Relaxed crystal structures

BaLaV2O6 (P4/mmm), relaxed in r2SCAN:
{"group": "P4/mmm", "cell": {"a": 3.945, "c": 7.715}, "sites": [["La", "1a", 0, 0, 0], ["Ba", "1b", 0, 0, 0.5], ["V", "2h", 0.5, 0.5, 0.2491], ["O", "1c", 0.5, 0.5, 0], ["O", "1d", 0.5, 0.5, 0.5], ["O", "4i", 0, 0.5, 0.2337]]}

Ba2TiVO6 (I41/amd), relaxed in r2SCAN:
{"group": "I4_1/amd", "origin": 1, "cell": {"a": 7.953, "c": 15.882}, "sites": [["Ba", "16g", 0.2494, 0.2494, 0], ["V", "8e", 0, 0, 0.1243], ["Ti", "8e", 0, 0, 0.3759], ["O", "4a", 0, 0, 0], ["O", "4b", 0, 0, 0.5], ["O", "8e", 0, 0, 0.2454], ["O", "8c", 0, 0.25, 0.125], ["O", "8d", 0, 0.25, 0.625], ["O", "16h", 0, 0.2487, 0.3734]]}

BaNdV2O6 (P4/mmm), relaxed in r2SCAN:
{"group": "P4/mmm", "cell": {"a": 3.929, "c": 7.678}, "sites": [["Nd", "1a", 0, 0, 0], ["Ba", "1b", 0, 0, 0.5], ["V", "2h", 0.5, 0.5, 0.2476], ["O", "1c", 0.5, 0.5, 0], ["O", "1d", 0.5, 0.5, 0.5], ["O", "4i", 0, 0.5, 0.2302]]}

Ba3LaTiV3O12 (R-3m), relaxed in r2SCAN:
{"group": "R-3m", "cell": {"a": 11.156, "c": 6.829}, "sites": [["Ti", "3a", 0, 0, 0], ["La", "3b", 0, 0, 0.5], ["Ba", "9d", 0.5, 0, 0.5], ["V", "9e", 0.5, 0, 0], ["O", "18g", 0.2447, 0, 0.5], ["O", "18h", 0.0815, 0.9185, 0.1734]]}

Ba4TaV3O12 (Immm), relaxed in r2SCAN:
{"group": "Immm", "cell": {"a": 7.951, "b": 7.996, "c": 8.058}, "sites": [["Ba", "8k", 0.25, 0.25, 0.25], ["Ta", "2a", 0, 0, 0], ["V", "2b", 0, 0.5, 0.5], ["V", "2c", 0.5, 0.5, 0], ["V", "2d", 0.5, 0, 0.5], ["O", "4e", 0.2503, 0, 0], ["O", "4f", 0.2364, 0.5, 0], ["O", "4g", 0, 0.2479, 0], ["O", "4h", 0, 0.234, 0.5], ["O", "4i", 0, 0, 0.2475], ["O", "4j", 0.5, 0, 0.245]]}

Ba3SrLa4V8O24 (P4/mmm), relaxed in r2SCAN:
{"group": "P4/mmm", "cell": {"a": 7.823, "c": 7.797}, "sites": [["La", "1a", 0, 0, 0], ["La", "1c", 0.5, 0.5, 0], ["La", "2f", 0, 0.5, 0], ["Sr", "1b", 0, 0, 0.5], ["Ba", "1d", 0.5, 0.5, 0.5], ["Ba", "2e", 0, 0.5, 0.5], ["V", "8r", 0.2484, 0.2484, 0.2497], ["O", "4j", 0.2488, 0.2488, 0], ["O", "4k", 0.246, 0.246, 0.5], ["O", "8s", 0.2474, 0, 0.2364], ["O", "8t", 0.2491, 0.5, 0.2345]]}

Ba3La2V5O15 (P4/mmm), relaxed in r2SCAN:
{"group": "P4/mmm", "cell": {"a": 3.96, "c": 19.28}, "sites": [["Ba", "1a", 0, 0, 0], ["La", "2g", 0, 0, 0.2001], ["Ba", "2g", 0, 0, 0.3994], ["V", "2h", 0.5, 0.5, 0.0997], ["V", "2h", 0.5, 0.5, 0.2984], ["V", "1d", 0.5, 0.5, 0.5], ["O", "1c", 0.5, 0.5, 0], ["O", "2h", 0.5, 0.5, 0.1993], ["O", "2h", 0.5, 0.5, 0.3935], ["O", "4i", 0, 0.5, 0.1059], ["O", "4i", 0, 0.5, 0.2901], ["O", "2e", 0, 0.5, 0.5]]}

KBa3La4V8O24 (P4/mmm), relaxed in r2SCAN:
{"group": "P4/mmm", "cell": {"a": 7.847, "c": 7.693}, "sites": [["La", "1a", 0, 0, 0], ["La", "1c", 0.5, 0.5, 0], ["La", "2f", 0, 0.5, 0], ["K", "1b", 0, 0, 0.5], ["Ba", "1d", 0.5, 0.5, 0.5], ["Ba", "2e", 0, 0.5, 0.5], ["V", "8r", 0.2478, 0.2478, 0.2523], ["O", "4j", 0.2515, 0.2515, 0], ["O", "4k", 0.2486, 0.2486, 0.5], ["O", "8s", 0.2511, 0, 0.2319], ["O", "8t", 0.2497, 0.5, 0.2364]]}
